Relaxed crystal structures

Re3H (P6322), relaxed in r2SCAN:
{"group": "P6_322", "cell": {"a": 4.874, "c": 4.451}, "sites": [["Re", "6g", 0.3275, 0, 0], ["H", "2c", "1/3", "2/3", 0.25]]}

PtH (P63/mmc), relaxed in r2SCAN:
{"group": "P6_3/mmc", "cell": {"a": 2.887, "c": 5.008}, "sites": [["Pt", "2c", "1/3", "2/3", 0.25], ["H", "2a", 0, 0, 0]]}

NaPd3H2 (P4/mmm), relaxed in r2SCAN:
{"group": "P4/mmm", "cell": {"a": 3.959, "c": 4.321}, "sites": [["Na", "1a", 0, 0, 0], ["Pd", "1c", 0.5, 0.5, 0], ["Pd", "2e", 0, 0.5, 0.5], ["H", "1d", 0.5, 0.5, 0.5], ["H", "1b", 0, 0, 0.5]]}

LiPd2H (I4/mmm), relaxed in r2SCAN:
{"group": "I4/mmm", "cell": {"a": 2.841, "c": 10.846}, "sites": [["H", "2a", 0, 0, 0], ["Li", "2b", 0, 0, 0.5], ["Pd", "4e", 0, 0, 0.1603]]}

NaPd3H2 (Cmmm), relaxed in r2SCAN:
{"group": "Cmmm", "cell": {"a": 5.414, "b": 9.119, "c": 3.286}, "sites": [["Na", "2a", 0, 0, 0], ["Pd", "2c", 0.5, 0, 0.5], ["Pd", "4f", 0.25, 0.25, 0.5], ["H", "4e", 0.25, 0.25, 0]]}

NaPd3H2 (P4/mmm), relaxed in r2SCAN:
{"group": "P4/mmm", "cell": {"a": 2.828, "c": 8.729}, "sites": [["Na", "1a", 0, 0, 0], ["Pd", "2h", 0.5, 0.5, 0.2654], ["Pd", "1b", 0, 0, 0.5], ["H", "2g", 0, 0, 0.2762]]}

LiPd2H (I4/mmm), relaxed in PBEsol:
{"group": "I4/mmm", "cell": {"a": 2.81, "c": 10.818}, "sites": [["H", "2a", 0, 0, 0], ["Li", "2b", 0, 0, 0.5], ["Pd", "4e", 0, 0, 0.161]]}

NaLi2Pd4H (I4mm), relaxed in r2SCAN:
{"group": "I4mm", "cell": {"a": 2.879, "c": 25.569}, "sites": [["H", "2a", 0, 0, 0], ["Li", "2a", 0, 0, 0.502], ["Li", "2a", 0, 0, 0.3733], ["Na", "2a", 0, 0, 0.658], ["Pd", "2a", 0, 0, 0.0693], ["Pd", "2a", 0, 0, 0.2429], ["Pd", "2a", 0, 0, 0.9329], ["Pd", "2a", 0, 0, 0.8164]]}

Li2Pd3PtH2 (P4/mmm), relaxed in PBEsol:
{"group": "P4/mmm", "cell": {"a": 2.804, "c": 10.894}, "sites": [["Pt", "1a", 0, 0, 0], ["H", "2g", 0, 0, 0.1624], ["Li", "2h", 0.5, 0.5, 0.1613], ["Pd", "2g", 0, 0, 0.3233], ["Pd", "1d", 0.5, 0.5, 0.5]]}

LiPd4H3 (Immm), relaxed in r2SCAN:
{"group": "Immm", "cell": {"a": 2.899, "b": 2.897, "c": 19.466}, "sites": [["H", "2a", 0, 0, 0], ["Li", "2c", 0.5, 0.5, 0], ["Pd", "4i", 0, 0, 0.0893], ["Pd", "4i", 0, 0, 0.2992], ["H", "4j", 0.5, 0, 0.1479]]}

LiPd4H3 (I-4m2), relaxed in PBEsol:
{"group": "I-4m2", "cell": {"a": 2.877, "c": 19.288}, "sites": [["H", "2a", 0, 0, 0], ["Li", "2b", 0, 0, 0.5], ["Pd", "4e", 0, 0, 0.0899], ["Pd", "4e", 0, 0, 0.299], ["H", "4f", 0, 0.5, 0.1476]]}

LiPd3H2 (Pmm2), relaxed in r2SCAN:
{"group": "Pmm2", "cell": {"a": 2.883, "b": 2.849, "c": 7.642}, "sites": [["H", "1a", 0, 0, 0], ["Li", "1d", 0.5, 0.5, -0.0037], ["Pd", "1a", 0, 0, 0.2298], ["H", "1c", 0.5, 0, 0.3789], ["Pd", "1d", 0.5, 0.5, 0.5191], ["Pd", "1a", 0, 0, 0.7742]]}

LiPd2PtH2 (Pmm2), relaxed in r2SCAN:
{"group": "Pmm2", "cell": {"a": 2.838, "b": 2.834, "c": 7.772}, "sites": [["H", "1a", 0, 0, 0], ["Li", "1d", 0.5, 0.5, -0.001], ["Pd", "1a", 0, 0, 0.2336], ["H", "1c", 0.5, 0, 0.3808], ["Pd", "1d", 0.5, 0.5, 0.5225], ["Pt", "1a", 0, 0, 0.7799]]}
